Relaxed point defects in Hf6Al2N (Fm-3m)

Each is one defect in a periodic cell, named by the atoms that it adds and removes. Nearby atoms may have rearranged, and its site needn't be the most stable one. Unless it was free, the lattice is the bulk crystal's, which may come from another functional.

Os in place of one Hf atom (Al12Hf35N6Os), relaxed in r2SCAN:
54
Lattice="8.7396 4.3698 -4.3698 4.3698 -8.7396 -4.3698 -8.7396 4.3698 -4.3698" pbc="T T T"
Hf 4.472 0.006 -10.904
Al 2.22 2.163 -10.94
Hf 8.729 -2.24 -8.751
Hf 2.243 -0.012 -8.769
Hf -0.177 -2.262 -8.743
Hf 4.383 -2.14 -8.747
N 0.015 -0.04 -8.749
Hf -2.229 0.102 -8.732
Hf 4.396 2.142 -8.737
Hf -0.014 2.215 -8.743
Hf 2.16 4.275 -8.741
Hf 0.102 6.534 -8.746
Hf 6.53 0.001 -8.645
Hf -0.173 -4.372 -6.629
Hf 8.726 -4.381 -6.61
Al 2.154 -2.212 -6.589
Hf -4.381 0.005 -6.597
Hf 4.355 0.004 -6.585
Al 2.177 2.178 -6.565
Hf 0.013 4.378 -6.6
Hf 4.391 -4.378 -6.518
Al 6.547 -2.175 -6.547
Al -2.205 -2.142 -6.508
Hf -0.055 -0.005 -6.525
Hf 8.766 -0.003 -6.512
Al -2.215 2.219 -6.528
Al 6.59 2.201 -6.533
Hf -4.547 4.373 -6.478
Hf 4.359 4.381 -6.499
Al -2.176 6.547 -6.547
Al 2.157 6.527 -6.527
Hf 2.141 -0.008 -4.472
Hf 4.485 -6.544 -4.366
N 0.026 -4.374 -4.404
Hf 2.243 -4.432 -4.414
Hf 4.315 -2.215 -4.365
Hf -0.011 -2.143 -4.375
N -4.344 0.034 -4.365
Hf 6.613 0.029 -4.358
Hf 0.021 2.148 -4.362
Hf 4.357 2.24 -4.358
Hf -4.542 2.26 -4.367
N -8.555 4.365 -4.365
Os -6.351 4.364 -4.364
Hf -2.296 4.368 -4.368
N -0.053 4.373 -4.373
Hf 2.208 4.375 -4.375
Hf 6.558 4.371 -4.371
Hf -2.127 0.045 -4.307
N 4.385 0.01 -4.33
Al 2.164 -2.231 -2.228
Hf 0.116 -0.004 -2.195
Al -2.168 2.19 -2.19
Al 2.159 2.218 -2.218

Os in place of one Al atom (Al11Hf36N6Os), relaxed in r2SCAN:
54
Lattice="8.7396 4.3698 -4.3698 4.3698 -8.7396 -4.3698 -8.7396 4.3698 -4.3698" pbc="T T T"
Al 2.185 -2.175 -10.923
Hf 4.391 0.024 -10.898
Al 2.154 2.184 -10.923
Hf 8.711 -2.232 -8.77
Hf 4.394 -2.137 -8.753
Hf 6.532 0.03 -8.769
Hf 4.391 2.158 -8.763
Hf 2.137 4.337 -8.766
N -4.366 -4.367 -8.739
N 4.37 -4.369 -8.739
Hf -2.16 -4.34 -8.714
Hf 2.138 -4.347 -8.721
Hf 10.876 -4.344 -8.707
Hf -0.023 -2.209 -8.713
Hf -2.214 -0.022 -8.718
N -0.004 -0.004 -8.736
Hf 2.238 -0.01 -8.729
Hf -0.035 2.229 -8.709
Hf 0.028 6.513 -8.711
Hf 8.705 -4.4 -6.599
Hf -0.014 -4.345 -6.579
Os -2.173 -2.18 -6.559
Al 2.218 -2.184 -6.556
Al 6.562 -2.184 -6.555
Hf -4.348 -0.025 -6.577
Hf 4.394 0.013 -6.602
Al 2.185 2.184 -6.564
Hf -0.005 4.371 -6.594
Al 2.193 6.532 -6.562
Hf 4.385 -4.386 -6.51
Hf -0.023 -0.027 -6.531
Hf 8.711 0.03 -6.508
Al -2.194 2.208 -6.547
Al 6.563 2.192 -6.532
Hf 4.398 4.341 -6.513
Hf -4.39 4.39 -6.506
N 0 -4.367 -4.373
Hf 2.238 -4.363 -4.377
Hf -0.014 -2.16 -4.395
Hf 4.385 -2.23 -4.353
N -4.366 0 -4.373
Hf -2.16 -0.026 -4.4
Hf 2.138 -0.019 -4.393
N 4.37 -0.001 -4.371
Hf 6.595 0.006 -4.359
Hf -0.02 2.137 -4.39
Hf -4.361 2.238 -4.379
Hf 4.365 2.224 -4.371
Hf 2.226 4.359 -4.376
Hf 4.391 -6.532 -4.344
Al 2.182 -2.187 -2.18
Hf 0.008 0.009 -2.238
Al -2.188 2.18 -2.183
Al 2.175 2.177 -2.208

Os in place of one N atom (Al12Hf36N5Os), relaxed in r2SCAN:
54
Lattice="8.7396 4.3698 -4.3698 4.3698 -8.7396 -4.3698 -8.7396 4.3698 -4.3698" pbc="T T T"
Al 2.157 2.206 -10.894
Hf 4.358 -0.005 -10.683
Hf 0.046 -2.21 -8.736
Hf 4.361 -2.157 -8.694
Hf 8.693 -2.215 -8.742
N 0 0.008 -8.732
Hf 2.211 0.008 -8.677
Hf 6.523 -0.003 -8.694
Hf -2.211 0.062 -8.732
Hf 0.002 2.229 -8.726
Hf 4.372 2.155 -8.69
Hf 2.153 4.325 -8.737
Hf -0.012 6.313 -8.735
Hf 0.046 -4.372 -6.585
Hf 8.694 -4.366 -6.58
Al 2.184 -2.185 -6.558
Al 6.555 -2.188 -6.555
Hf -4.372 0.05 -6.585
Hf 4.371 -0.013 -6.598
Al -2.185 2.188 -6.555
Al 2.185 2.185 -6.552
Al 6.527 2.155 -6.576
Hf -0.009 4.324 -6.582
Hf 4.379 -4.324 -6.527
Al -2.157 -2.155 -6.534
Hf -0.002 0.013 -6.511
Hf 8.742 -0.05 -6.525
Hf -4.324 4.366 -6.53
Hf 4.324 4.372 -6.524
Al -2.214 6.526 -6.526
Al 2.203 6.526 -6.526
Hf 4.382 -6.313 -4.375
N 0 -4.37 -4.37
Hf 2.216 -4.325 -4.373
Hf -0.002 -2.155 -4.419
Hf 4.368 -2.229 -4.383
Hf 6.581 -0.062 -4.378
N -4.37 0.001 -4.369
Hf -2.153 0.003 -4.415
Hf 2.159 -0.008 -4.432
N 4.37 -0.008 -4.378
Hf -4.324 2.215 -4.367
Hf 0.009 2.157 -4.416
Hf 4.324 2.21 -4.374
Hf -6.315 4.37 -4.37
Hf -2.225 4.371 -4.371
N 0 4.37 -4.37
Hf 2.225 4.369 -4.369
Hf 6.315 4.369 -4.369
Hf 0.012 0.005 -2.427
Al 2.212 -2.206 -2.215
Al -2.203 2.214 -2.214
Al 2.214 2.214 -2.214
Os 0 0 0
